Relaxed structures: amorphous La50Bi24Hf21Pb5 oxide

A learned potential made each cell by melting and quenching, and DFT then relaxed it at 0 K.

A cell of the glass, with its volume free (Bi9Hf8La19O60Pb2), relaxed in r2SCAN+rVV10:
98
Lattice="11.7311 0 0 0 11.7311 0 0 0 11.7311" pbc="T T T"
O 10.457 5.703 0.011
Pb 8.881 1.48 0.07
O 3.637 9.781 0.333
Bi 7.631 7.045 0.546
Bi 9.792 9.854 0.479
O 0.291 10.387 0.482
La 2.903 4.155 0.767
Hf 5.672 9.796 0.87
O 10.885 3.045 1.056
O 7.611 9.297 1.192
La 0.614 1.046 1.296
La 6.445 3.848 1.355
Bi 11.529 6.939 1.401
La 3.404 7.604 1.395
O 4.59 2.477 1.53
O 5.904 11.644 1.605
O 4.665 5.491 1.709
O 1.835 5.915 1.997
O 9.913 8.352 1.993
O 8.222 2.341 2.17
O 1.828 2.751 2.267
O 7.529 6.261 2.531
O 5.32 8.807 2.734
O 2.171 11.603 2.651
La 10.224 3.379 3.214
O 11.041 5.904 3.193
Bi 7.053 0.936 3.334
O 10.878 1.226 3.373
La 3.548 1.654 3.442
O 2.328 8.704 3.523
La 7.807 8.81 3.483
O 8.443 11.065 3.562
Bi 5.623 5.907 3.793
O 5.98 3.799 3.927
La 1.569 5.384 4.245
Hf 1.572 10.467 4.15
O 11.374 10.337 4.491
Hf 10.021 0.1 4.902
O 2.623 3.389 4.937
O 8.467 1.636 5.044
O 3.595 6.222 5.032
La 4.201 8.528 4.974
O 11.643 3.686 5.149
Pb 10.43 7.243 5.092
O 1.989 0.591 5.152
O 6.575 8.189 5.331
O 4.86 0.31 5.406
O 9.466 5.355 5.634
La 7.719 3.838 5.783
O 2.711 10.015 5.935
Hf 1.13 2.256 5.951
O 6.236 5.654 6.059
O 11.227 1.008 6.262
O 0.31 6.251 6.291
La 4.247 4.184 6.537
O 8.987 10.921 6.544
Hf 3.343 0.12 6.759
La 6.795 0.386 6.915
Hf 10.899 4.576 6.951
O 2.905 2.075 7.154
O 6.178 2.792 7.186
Hf 6.774 7.31 7.203
O 9.303 3.463 7.53
Bi 0.532 9.924 7.607
O 0.478 3.127 7.684
O 8.751 7.895 7.743
O 6.53 9.595 7.767
O 5.034 7.449 8.163
O 1.822 11.495 8.209
O 4.719 11.717 8.27
O 3.235 4.942 8.382
La 10.361 1.422 8.472
O 7.194 5.748 8.548
Bi 8.749 9.958 8.573
O 8.045 0.999 8.784
O 11.057 5.324 8.893
O 10.815 10.769 8.926
O 1.32 8.622 9.047
La 1.559 6.311 9.148
Bi 4.914 9.688 9.128
La 7.238 3.272 9.287
La 2.221 2.499 9.398
La 9.195 6.408 9.6
La 4.976 5.898 10.021
O 9.33 3.256 10.298
O 0.02 1.987 10.353
O 4.335 3.328 10.516
O 9.528 8.486 10.628
O 1.321 4.349 10.677
O 6.031 10.585 10.713
Bi 1.915 10.445 10.801
Hf 11.12 3.853 10.984
O 3.013 6.599 11.009
O 6.997 5.148 11.201
O 2.476 0.833 11.251
La 4.892 1.055 11.391
O 6.89 2.205 11.385
O 5.661 7.772 11.709

A cell of the glass, with its volume free (Bi9Hf8La19O60Pb2), relaxed in r2SCAN+rVV10:
98
Lattice="11.8323 0 0 0 11.8323 0 0 0 11.8323" pbc="T T T"
La 4.12 8.744 0.056
O 2.359 0.672 0.23
Hf 0.76 7.751 0.232
O 5.656 10.548 0.223
O 7.799 0.796 0.343
O 11.02 9.074 0.256
Hf 7.613 10.57 0.28
Bi 6.571 2.664 0.518
O 5.003 4.51 0.541
O 7.914 8.441 0.542
O 11.149 6.499 0.949
La 0.806 2.112 1.128
Hf 10.13 4.713 1.073
Bi 3.066 5.006 1.265
La 6.76 6.359 1.366
La 4.157 0.233 1.483
O 1.76 7.515 1.988
O 9.048 3.239 2.116
O 0.033 4.177 2.134
O 8.323 10.576 2.146
O 3.719 9.885 2.193
O 5.976 1.693 2.38
La 9.417 8.492 2.392
O 9.219 5.92 2.569
O 2.817 2.326 2.737
La 8.329 0.953 2.948
O 4.694 6.83 3.066
O 6.597 4.755 3.212
La 0.042 6.2 3.484
O 7.369 7.698 3.593
Pb 3.061 8.405 3.598
O 11.228 8.49 3.756
Hf 8.601 4.371 3.853
La 4.723 3.023 3.97
Bi 1.213 2.84 4.458
Hf 6.014 6.312 4.546
O 10.434 4.641 4.603
O 9.389 11.61 4.64
O 8.287 2.589 4.821
Pb 6.926 9.663 4.757
O 1.396 4.925 4.982
O 5.67 1.615 5.518
O 7.73 5.382 5.488
O 4.997 4.84 5.571
La 11.001 9.662 5.646
O 2.892 2.697 5.707
O 0.281 11.604 5.83
O 5.998 7.786 6.001
O 8.653 9.23 6.116
La 9.644 1.204 6.356
O 11.755 2.495 6.357
O 10.83 7.159 6.379
Bi 4.588 0.059 6.508
La 11.006 4.655 6.741
La 6.875 3.322 6.831
La 3.016 5.016 6.885
La 8.366 7.026 7.01
O 3.551 9.56 7.161
O 6.089 10.494 7.167
Bi 1.076 0.93 7.383
O 9.156 3.494 7.54
O 7.683 1.17 7.685
Hf 5.193 8.551 7.809
O 0.961 5.788 7.946
O 0.848 9.058 7.998
O 4.318 6.738 8.101
Hf 11.587 7.437 8.242
Bi 8.304 10.209 8.218
O 11.01 0.289 8.396
O 4.648 1.093 8.364
O 7.064 5.432 8.488
O 7.173 8.439 8.635
O 10.058 8.833 8.623
O 9.872 6.042 8.721
Hf 2.54 9.666 8.905
O 3.2 4.107 9.051
O 0.622 2.535 9.327
O 1.977 11.486 9.255
Bi 6.487 0.911 9.473
Bi 8.567 4.385 9.541
O 6.565 3.039 9.554
O 4.381 9.208 9.611
La 5.042 5.39 9.902
Bi 10.53 1.907 9.98
La 3.02 1.804 10.108
La 1.048 4.834 10.15
O 11.809 7.091 10.248
La 11.542 10.561 10.346
O 8.801 10.319 10.485
La 9.311 7.721 10.694
O 1.813 9.127 10.857
O 5.016 1.562 11.382
O 10.967 3.682 11.357
O 5.479 7.029 11.443
O 11.262 0.685 11.514
O 2.449 6.324 11.495
O 8.559 5.537 11.664
O 2.208 3.511 11.783

A cell of the glass, with its volume free (Bi9Hf8La19O60Pb2), relaxed in r2SCAN+rVV10:
98
Lattice="11.6222 0 0 0 11.6222 0 0 0 11.6222" pbc="T T T"
La 6.992 7.277 0.245
La 8.575 1.985 0.337
O 11.01 2.355 0.601
La 1.557 3.438 0.645
O 0.77 10.76 0.619
O 0.372 5.625 0.69
La 3.429 6.665 0.817
Bi 0.162 8.765 1.063
O 6.264 11.21 1.299
O 3.69 4.239 1.397
Hf 8.231 10.427 1.355
La 3.136 10.915 1.429
O 6.597 2.702 1.631
La 10.116 4.683 1.764
O 8.266 6.185 1.845
O 5.373 6.831 1.926
O 9.799 9.135 1.876
O 2.008 1.48 2.292
O 7.336 8.831 2.327
O 8.501 0.503 2.535
Bi 11.61 0.667 2.594
O 3.032 8.6 2.592
Bi 6.723 5.019 2.863
Pb 6.287 0.899 3.043
O 1.007 4.243 3.012
Hf 8.875 7.78 3.237
O 10.491 2.77 3.315
O 10.406 6.479 3.333
O 1.265 10.671 3.385
Bi 0.977 6.46 3.523
La 5.418 8.431 3.677
La 3.674 4.119 3.762
O 4.036 10.827 3.791
O 8.363 4.185 4.001
O 3.209 6.167 4.183
O 7.233 6.768 4.204
Hf 2.398 9.413 4.412
Bi 8.953 2.132 4.632
La 2.666 0.971 4.748
O 0.319 1.239 4.81
Hf 0.311 3.421 4.766
O 9.371 8.883 4.765
O 1.042 8.118 5.145
O 5.597 4.235 5.249
O 6.617 10.056 5.188
O 2.22 3.159 5.253
O 0.538 5.416 5.416
O 3.953 8.603 5.616
O 9.174 0.035 6.124
O 10.271 3.147 6.064
La 7.766 5.369 6.07
O 2.287 10.771 6.069
Hf 8.319 9.769 6.212
O 4.592 1.542 6.525
La 2.643 6.686 6.507
La 4.866 10.675 6.519
Bi 10.745 7.169 6.602
O 7.7 7.788 6.758
La 11.493 11.165 6.774
Hf 5.185 3.379 7.057
O 7.221 3.201 7.334
O 3.595 4.716 7.352
O 10.113 9.156 7.38
O 9.591 5.471 7.786
O 0.828 1.347 7.911
O 6.084 5.681 7.962
O 0.756 7.219 7.962
Pb 11.281 3.592 8.114
O 7.38 10.42 8.083
La 8.296 1.151 8.17
Bi 6.37 7.771 8.364
O 3.605 7.357 8.688
O 4.379 10.222 8.724
O 10.183 11.455 8.774
Bi 2.696 0.985 8.883
O 4.975 3.484 9.203
Hf 4.114 5.379 9.246
O 9.646 2.67 9.34
La 8.046 4.648 9.374
O 1.727 10.702 9.426
La 9.296 9.419 9.625
O 7.951 7.163 9.669
Hf 2.977 9.087 9.666
Bi 0.448 6.399 10.191
O 6.977 1.481 10.289
O 1.769 2.048 10.44
O 2.52 5.168 10.431
La 11.471 0.622 10.498
La 5.816 10.987 10.501
O 5.245 5.999 10.819
O 1.802 7.879 10.916
O 10.768 8.143 10.914
O 7.491 9.477 11.242
O 4.055 9.298 11.306
O 4.146 0.771 11.402
La 5.083 2.838 11.475
O 9.385 11.324 11.528
O 8.477 4.316 11.556

A cell of the glass, with its volume free (Bi9Hf8La19O60Pb2), relaxed in r2SCAN+rVV10:
98
Lattice="11.7135 0 0 0 11.7135 0 0 0 11.7135" pbc="T T T"
O 10.447 10.8 0.079
O 8.692 8.022 0.436
O 5.56 5.792 0.497
O 7.667 10.673 0.467
O 5.246 9.305 0.598
O 3.158 2.618 0.666
O 3.393 11.301 0.7
O 0.993 0.791 0.762
O 7.8 2.445 0.792
La 5.583 3.236 0.793
O 8.931 5.471 0.982
Hf 10.52 6.726 0.95
La 1.196 4.086 1.165
La 0.727 10.069 1.266
O 10.906 2.682 1.416
Hf 9.124 9.763 1.416
Bi 5.676 11.301 1.4
Bi 3.899 7.259 1.886
La 7.153 6.521 2.032
Hf 2.896 1.187 2.085
Bi 8.982 3.538 2.116
O 2.567 5.702 2.314
O 10.821 8.301 2.269
O 11.361 5.576 2.406
O 2.302 8.69 2.375
O 4.736 1.617 2.65
O 6.669 4.314 2.656
O 10.235 10.865 2.818
O 8.023 8.993 3.04
O 1.856 11.392 3.143
O 1.746 2.542 3.15
La 11.47 1.094 3.279
La 0.977 6.961 3.667
O 4.676 10.524 3.671
Pb 7.886 0.444 3.824
O 9.462 1.955 4.038
Hf 2.798 9.87 4.209
O 6.523 6.439 4.554
O 3.677 8.034 4.571
La 9.938 9.259 4.6
La 6.121 8.829 4.662
La 6.321 3.985 4.885
O 0.944 9.121 4.861
Pb 4.929 0.74 5.392
O 7.036 1.781 5.448
La 1.795 3.351 5.384
O 1.574 5.602 5.538
O 0.213 1.399 5.589
O 8.999 11.251 5.591
O 10.973 7.348 5.68
O 4.011 3.653 5.904
O 8.39 4.293 5.944
Bi 10.398 5.165 5.94
O 2.973 10.816 6.04
O 8.183 8.716 6.135
O 6.234 10.709 6.235
La 3.72 6.429 6.347
La 9.441 1.867 6.422
Hf 0.628 8.392 6.825
O 5.455 7.919 6.89
La 7.365 6.535 6.999
O 11.368 3.579 7.125
La 1.321 0.315 7.254
O 11.656 10.184 7.261
Hf 8.01 10.437 7.281
O 5.626 4.986 7.492
O 2.476 8.123 7.452
O 9.572 5.873 7.767
La 4.43 9.827 7.752
O 2.304 2.632 8.008
Hf 4.321 3.5 8.025
O 9.013 0.287 8.118
O 4.959 1.523 8.112
O 3.092 5.155 8.527
O 11.496 7.823 8.61
Bi 0.996 4.214 8.822
O 8.86 9.067 8.872
O 6.606 10.778 8.896
O 0.567 0.407 9.485
Bi 6.603 1.156 9.465
O 7.225 6.839 9.453
O 3.455 10.952 9.55
Bi 9.501 6.996 9.552
La 10.946 10.14 9.583
O 4.782 8.57 9.752
O 4.913 3.604 9.994
La 4.986 6.092 10.002
Bi 1.242 7.322 10.308
La 2.889 1.309 10.43
La 6.992 9.065 10.544
O 0.943 2.982 10.597
O 1.585 9.492 10.812
Hf 3.598 9.606 11.054
O 5.422 0.904 11.209
Bi 11.092 1.437 11.229
O 11.221 8.169 11.286
O 0.144 5.701 11.447
O 3.205 7.478 11.6

A cell of the glass, with its volume free (Bi9Hf8La19O60Pb2), relaxed in r2SCAN+rVV10:
98
Lattice="11.7279 0 0 0 11.7279 0 0 0 11.7279" pbc="T T T"
Bi 3.655 10.381 0.105
O 2.001 1.102 0.167
O 4.845 8.684 0.419
O 3.431 3.614 0.522
O 7.539 11.438 0.757
La 10.371 3.336 0.88
O 7.881 3.39 1.011
La 2.422 5.603 1.139
O 9.198 6.097 1.234
O 10.027 10.52 1.182
O 2.137 9.814 1.483
O 0.639 4.125 1.571
La 6.447 1.491 1.808
O 7.914 8.618 1.787
La 0.336 11.245 2.136
La 2.304 2.303 2.243
O 11.246 1.668 2.27
O 4.305 1.137 2.478
O 0.546 6.728 2.52
Hf 8.289 10.566 2.501
Bi 10.23 7.642 2.598
O 3.698 6.853 2.673
La 5.57 8.482 2.655
La 7.926 4.947 2.974
O 8.569 0.786 3.169
O 6.407 10.784 3.187
O 9.9 3.738 3.41
La 2.022 8.343 3.454
O 11.7 9.418 3.523
O 6.401 3.256 3.639
O 2.588 4.281 3.568
O 6.373 6.512 3.672
O 1.956 0.567 3.901
La 0.383 4.809 3.882
Hf 10.093 1.79 3.978
O 9.655 6.414 4.26
O 3.858 9.431 4.31
O 9.06 9.67 4.299
La 4.227 0.012 4.473
La 4.413 5.374 4.499
O 11.058 0.121 4.567
O 0.057 2.679 5.092
O 6.187 8.91 5.246
Hf 10.939 9.927 5.369
O 2.698 7.218 5.478
Hf 6.78 2.868 5.595
Hf 0.992 0.918 5.673
O 6.077 0.959 5.692
O 7.661 4.768 5.697
La 7.633 7.211 5.723
O 8.941 2.122 5.789
La 7.503 10.738 5.963
O 4.947 3.71 6.117
Hf 4.356 8.548 6.098
La 9.954 4.555 6.228
O 1.024 10.648 6.191
O 11.453 8.175 6.268
O 0.611 5.281 6.422
O 2.74 1.282 6.648
O 5.319 6.751 6.591
O 4.449 10.448 6.907
O 9.756 10.65 6.864
Hf 1.319 7.067 7.064
O 7.714 8.751 7.521
O 0.015 1.304 7.563
O 6.906 2.849 7.691
La 2.092 3.579 7.681
O 2.947 8.408 7.735
Bi 9.606 1.417 7.828
O 9.382 6.266 7.797
La 5.262 1.187 8.021
La 5.783 4.816 8.039
La 2.402 10.694 8.104
O 10.042 3.488 8.212
O 2.64 5.809 8.197
O 7.046 11.476 8.308
La 9.928 8.724 8.413
O 0.466 7.762 8.839
O 4.171 3.321 9.018
Pb 6.371 9.573 9.099
O 3.558 0.514 9.589
Bi 9.59 5.207 9.602
Bi 3.48 7.314 9.581
O 1.636 2.864 9.788
O 7.473 5.154 9.813
O 11.155 10.202 10.015
Bi 0.657 0.98 10.119
O 2.511 9.365 10.253
O 8.244 9.388 10.376
O 9.92 7.334 10.538
Hf 3.52 2.305 10.703
O 10.629 1.739 10.931
O 2.013 6.708 10.92
Bi 0.423 8.417 10.879
Bi 9.158 11.251 11.061
O 5.532 2.162 11.202
Pb 6.204 4.256 11.582
Bi 8.026 7.503 11.628

A cell of the glass, with its volume free (Bi10Hf8La20O63Pb2), relaxed in r2SCAN+rVV10:
103
Lattice="11.9477 0 0 0 11.9477 0 0 0 11.9477" pbc="T T T"
La 10.094 9.607 0.027
Hf 5.964 10.762 0.02
O 0.067 11.065 0.123
O 8.967 2.598 0.263
O 8.264 6.385 0.254
Pb 1.378 6.515 0.257
O 8.718 11.588 0.612
O 6.715 9.002 0.711
O 2.483 0.663 0.804
O 11.094 4.789 0.876
O 11.786 2.354 1.018
O 4.424 2.944 0.962
Bi 2.365 10.582 1.127
O 5.641 5.284 1.33
La 6.954 1.753 1.481
Hf 10.012 6.498 1.459
La 2.065 2.82 1.71
Bi 10.216 0.429 1.942
O 6.072 11.573 1.882
O 3.122 5.163 1.988
O 9.068 8.138 2.207
La 6.888 6.979 2.257
O 10.421 10.373 2.563
Bi 10.773 3.613 2.674
O 11.57 6.93 2.724
O 9.052 5.112 2.755
La 7.775 10.282 2.823
Hf 4.711 4.369 3.047
O 3.162 10.684 3.05
O 8.496 0.712 3.338
O 6.25 3.018 3.273
O 0.78 4.011 3.535
O 3.565 2.662 3.621
La 1.742 6.341 3.662
O 6.265 8.67 3.851
O 6.04 5.571 4.064
La 10.642 8.499 4.181
Bi 5.125 1.164 4.481
O 3.47 5.051 4.702
La 4.251 9.709 4.726
La 7.679 4.181 4.782
O 8.724 9.815 4.96
O 8.95 6.949 5.064
O 3.093 7.736 5.121
O 0.504 9.983 5.302
Bi 11.492 11.807 5.28
O 0.285 6.957 5.47
La 2.306 3.109 5.607
O 6.075 11.064 5.645
O 6.672 2.067 5.699
Pb 10.819 5.295 5.849
Bi 7.481 8.265 5.79
La 8.158 0.177 6.027
O 0.839 1.235 6.137
O 3.913 1.428 6.225
Bi 4.349 6.122 6.394
La 1.406 8.46 6.886
O 6.97 4.509 6.956
O 0.708 4.191 7.109
O 3.478 10.015 7.135
O 10.366 11.398 7.05
O 9.551 3.001 7.334
O 3.775 4.161 7.272
O 8.04 9.587 7.598
O 9.796 5.778 7.736
La 5.598 2.575 7.843
Bi 2.539 11.939 7.809
O 2.92 6.818 7.892
O 11.201 8.4 7.859
O 7.275 0.534 8.079
Bi 11.539 2.566 8.091
La 5.799 10.61 8.141
Hf 8.395 4.438 8.331
Hf 9.883 9.741 8.326
O 4.385 0.497 8.859
La 2.251 4.787 9.128
O 5.301 8.534 9.134
O 1.351 10.474 9.224
O 7.43 2.967 9.44
O 7.293 5.769 9.55
La 10.843 6.617 9.615
O 1.661 1.257 9.719
O 11.912 4.009 9.77
La 3.227 8.418 9.836
O 9.362 8.485 9.912
O 10.35 10.949 9.869
O 1.225 6.833 9.99
La 8.315 0.773 10.153
O 4.326 3.729 10.186
O 10.783 1.512 10.278
O 9.485 4.518 10.341
O 7.087 10.497 10.305
Hf 0.225 11.841 10.277
La 7.126 7.939 10.387
La 3.849 1.473 10.955
O 3.833 6.659 11.197
Hf 10.811 3.229 11.35
Bi 7.557 4.468 11.289
O 6.153 0.841 11.407
O 4.048 10.425 11.534
O 2.119 4.355 11.669
Hf 4.135 4.793 11.934
O 11.018 7.463 11.916
